Relaxed structures: Fm-3m HfN(100) on Fm-3m Cu(111)

8 cells of HfN(100) on 15 of Cu(111), with [010] along [3-41]; the film is strained by +2.7% and −1.2% in the plane and +0.0% along its normal. The learned potential PET-MAD placed the film on the substrate, for up to three pairs of terminations. DFT then relaxed up to 6 Å on each side of the interface, with the rest of the substrate held and the rest of the film rigid, and the same atoms of each slab alone.

The interface (90 Cu, 48 Hf and 48 N atoms), relaxed in r2SCAN+rVV10:
186
Lattice="-2.5239 8.7432 0 -8.8338 -2.1858 0 0 0 38.4" pbc="T T F"
Cu -7.571 -1.462 7.146
Cu -8.833 0.724 7.146
Cu -6.309 0.724 7.146
Cu -3.785 0.724 7.146
Cu -1.261 0.724 7.146
Cu -10.095 2.909 7.146
Cu -7.571 2.909 7.146
Cu -5.047 2.909 7.146
Cu -2.523 2.909 7.146
Cu -8.833 5.095 7.146
Cu -6.309 5.095 7.146
Cu -3.785 5.095 7.146
Cu -7.571 7.281 7.146
Cu -5.047 7.281 7.146
Cu -2.523 7.281 7.146
Cu -8.834 -0.734 9.174
Cu -6.31 -0.734 9.174
Cu -3.786 -0.734 9.174
Cu -7.572 1.452 9.174
Cu -5.048 1.452 9.174
Cu -2.524 1.452 9.174
Cu -8.834 3.638 9.174
Cu -6.31 3.638 9.174
Cu -3.786 3.638 9.174
Cu -1.262 3.638 9.174
Cu -10.096 5.823 9.174
Cu -7.572 5.824 9.174
Cu -5.048 5.824 9.174
Cu -2.524 5.824 9.174
Cu -3.786 8.009 9.174
Cu -8.829 -2.184 11.206
Cu -7.567 0.002 11.206
Cu -5.043 0.002 11.206
Cu -2.519 0.002 11.206
Cu -8.829 2.188 11.206
Cu -6.305 2.188 11.206
Cu -3.781 2.188 11.206
Cu -1.257 2.188 11.206
Cu -10.091 4.374 11.206
Cu -7.567 4.374 11.206
Cu -5.043 4.374 11.206
Cu -2.519 4.374 11.206
Cu -8.829 6.559 11.206
Cu -6.305 6.559 11.206
Cu -3.781 6.559 11.206
Cu -3.783 0.73 13.237
Cu -10.091 2.921 13.237
Cu -7.567 2.916 13.243
Cu -2.518 2.917 13.241
Cu -8.836 5.109 13.237
Cu -6.308 5.105 13.239
Cu -7.576 7.29 13.237
Cu -5.041 7.288 13.245
Cu -7.562 -1.456 13.257
Cu -8.823 0.726 13.255
Cu -6.288 0.741 13.26
Cu -1.249 0.728 13.255
Cu -5.024 2.917 13.272
Cu -3.774 5.085 13.27
Cu -2.519 7.27 13.259
Cu -3.807 -0.738 15.245
Cu -2.534 1.455 15.242
Cu -8.832 3.673 15.247
Cu -1.259 3.665 15.243
Cu -8.797 -0.746 15.313
Cu -6.308 -0.702 15.3
Cu -7.552 1.443 15.281
Cu -5.008 1.474 15.338
Cu -6.301 3.643 15.259
Cu -10.113 5.828 15.296
Cu -7.587 5.841 15.255
Cu -5.037 5.83 15.261
Cu -2.52 5.797 15.331
Cu -3.755 8.012 15.287
Cu -3.74 3.619 15.371
Cu -2.547 -0.01 17.205
Cu -8.829 2.221 17.217
Cu -1.279 2.204 17.177
Cu -6.302 2.205 17.328
Cu -10.095 4.4 17.338
Cu -7.57 4.395 17.289
Cu -5.027 4.364 17.288
Cu -6.326 6.55 17.281
Cu -8.873 6.583 17.284
Cu -3.8 6.552 17.346
Cu -5.062 -0.011 17.36
Cu -7.6 0.046 17.504
Cu -0.055 0.016 17.537
Cu -2.48 4.384 17.548
Cu -3.764 2.152 17.583
Hf -2.856 -0.498 19.787
Hf -1.265 2.254 19.772
Hf -8.514 2.816 19.795
Hf -6.949 5.529 19.828
Hf -7.245 -1.582 19.86
Hf -5.69 1.159 19.853
Hf -4.126 3.903 19.869
Hf -2.528 6.625 19.852
N -0.626 0.07 20.036
N -7.894 0.6 20.04
N -3.482 1.718 20.032
N -1.913 4.433 20.036
N -5.047 -1.019 20.053
N -6.324 3.339 20.057
N -9.156 4.975 20.055
N -4.735 6.088 20.055
N -7.259 -1.576 22.106
N -2.843 -0.476 22.083
N -5.687 1.16 22.104
N -1.269 2.252 22.079
N -8.527 2.794 22.085
N -4.114 3.895 22.109
N -6.946 5.531 22.093
N -2.53 6.625 22.104
Hf -5.037 -1.03 22.229
Hf -0.652 0.078 22.219
Hf -7.912 0.618 22.221
Hf -3.46 1.698 22.218
Hf -6.335 3.349 22.23
Hf -1.885 4.426 22.22
Hf -9.144 4.972 22.231
Hf -4.75 6.092 22.23
Hf -7.261 -1.574 24.43
Hf -2.846 -0.482 24.427
Hf -5.685 1.158 24.43
Hf -1.267 2.252 24.429
Hf -8.524 2.8 24.426
Hf -4.107 3.891 24.43
Hf -6.948 5.531 24.423
Hf -2.529 6.624 24.429
N -5.061 -1.022 24.504
N -0.634 0.064 24.497
N -7.89 0.61 24.498
N -3.478 1.708 24.494
N -6.307 3.34 24.505
N -1.903 4.438 24.496
N -9.163 4.988 24.505
N -4.731 6.072 24.505
N -7.261 -1.574 26.695
Hf -5.053 -1.027 26.695
N -2.844 -0.481 26.695
Hf -0.636 0.066 26.695
Hf -7.892 0.612 26.695
N -5.684 1.159 26.695
Hf -3.475 1.705 26.695
N -1.267 2.252 26.695
N -8.523 2.798 26.695
Hf -6.315 3.344 26.695
N -4.106 3.891 26.695
Hf -1.898 4.437 26.695
Hf -9.154 4.984 26.695
N -6.946 5.53 26.695
Hf -4.737 6.077 26.695
N -2.529 6.623 26.695
Hf -7.26 -1.573 28.941
Hf -2.844 -0.48 28.941
Hf -5.683 1.159 28.941
Hf -1.266 2.252 28.941
Hf -8.522 2.798 28.941
Hf -4.106 3.891 28.941
Hf -6.945 5.531 28.941
Hf -2.528 6.624 28.941
N -5.051 -1.028 28.965
N -0.634 0.065 28.965
N -7.89 0.612 28.965
N -3.474 1.704 28.965
N -6.313 3.344 28.965
N -1.896 4.437 28.965
N -9.152 4.983 28.965
N -4.736 6.076 28.965
Hf -5.051 -1.026 31.095
Hf -0.634 0.066 31.095
Hf -7.89 0.613 31.095
Hf -3.473 1.706 31.095
Hf -6.313 3.345 31.095
Hf -1.896 4.438 31.095
Hf -9.152 4.984 31.095
Hf -4.735 6.077 31.095
N -7.258 -1.574 31.285
N -2.841 -0.481 31.285
N -5.681 1.158 31.285
N -1.264 2.251 31.285
N -8.52 2.797 31.285
N -4.103 3.89 31.285
N -6.943 5.53 31.285
N -2.526 6.623 31.285

The strained slab of Fm-3m HfN(100) alone (48 Hf and 48 N atoms), relaxed in r2SCAN+rVV10:
96
Lattice="-2.5239 8.7432 0 -8.8338 -2.1858 0 0 0 25.6" pbc="T T F"
N -5.052 -1.027 7.141
N -0.635 0.066 7.141
N -7.891 0.613 7.141
N -3.475 1.706 7.141
N -6.314 3.345 7.141
N -1.897 4.438 7.141
N -9.153 4.984 7.141
N -4.737 6.077 7.141
Hf -7.26 -1.573 7.314
Hf -2.844 -0.48 7.314
Hf -5.683 1.159 7.314
Hf -1.266 2.252 7.314
Hf -8.522 2.799 7.314
Hf -4.106 3.892 7.314
Hf -6.945 5.531 7.314
Hf -2.528 6.624 7.314
N -7.26 -1.573 9.401
N -2.843 -0.48 9.401
N -5.683 1.159 9.401
N -1.266 2.252 9.401
N -8.522 2.799 9.401
N -4.105 3.892 9.401
N -6.945 5.531 9.401
N -2.528 6.624 9.401
Hf -5.052 -1.026 9.496
Hf -0.635 0.066 9.496
Hf -7.891 0.613 9.496
Hf -3.474 1.706 9.496
Hf -6.314 3.345 9.496
Hf -1.897 4.438 9.496
Hf -9.153 4.985 9.496
Hf -4.736 6.077 9.496
Hf -7.26 -1.573 11.639
Hf -2.843 -0.48 11.639
Hf -5.682 1.159 11.639
Hf -1.265 2.252 11.639
Hf -8.522 2.799 11.639
Hf -4.105 3.892 11.639
Hf -6.944 5.531 11.639
Hf -2.527 6.624 11.639
N -5.051 -1.026 11.741
N -0.634 0.066 11.741
N -7.891 0.613 11.741
N -3.474 1.706 11.741
N -6.313 3.345 11.741
N -1.896 4.438 11.741
N -9.153 4.984 11.741
N -4.736 6.077 11.741
N -7.26 -1.573 13.921
Hf -5.051 -1.027 13.921
N -2.843 -0.48 13.921
Hf -0.634 0.066 13.921
Hf -7.89 0.613 13.921
N -5.682 1.159 13.921
Hf -3.474 1.706 13.921
N -1.265 2.252 13.921
N -8.521 2.799 13.921
Hf -6.313 3.345 13.921
N -4.105 3.892 13.921
Hf -1.896 4.438 13.921
Hf -9.152 4.984 13.921
N -6.944 5.531 13.921
Hf -4.736 6.077 13.921
N -2.527 6.624 13.921
Hf -7.259 -1.573 16.166
N -5.049 -1.027 16.19
Hf -2.842 -0.48 16.166
N -0.632 0.066 16.19
N -7.889 0.612 16.19
Hf -5.681 1.16 16.166
N -3.472 1.705 16.19
Hf -1.264 2.252 16.166
Hf -8.521 2.799 16.166
N -6.311 3.344 16.19
Hf -4.104 3.892 16.166
N -1.894 4.437 16.19
N -9.151 4.984 16.19
Hf -6.943 5.531 16.166
N -4.734 6.077 16.19
Hf -2.526 6.624 16.166
Hf -5.049 -1.026 18.32
Hf -0.632 0.067 18.32
Hf -7.888 0.613 18.32
Hf -3.471 1.706 18.32
Hf -6.311 3.346 18.32
Hf -1.894 4.439 18.32
Hf -9.15 4.985 18.32
Hf -4.733 6.078 18.32
N -7.256 -1.574 18.51
N -2.84 -0.481 18.51
N -5.679 1.159 18.51
N -1.262 2.252 18.51
N -8.518 2.798 18.51
N -4.101 3.891 18.51
N -6.941 5.53 18.51
N -2.524 6.623 18.51
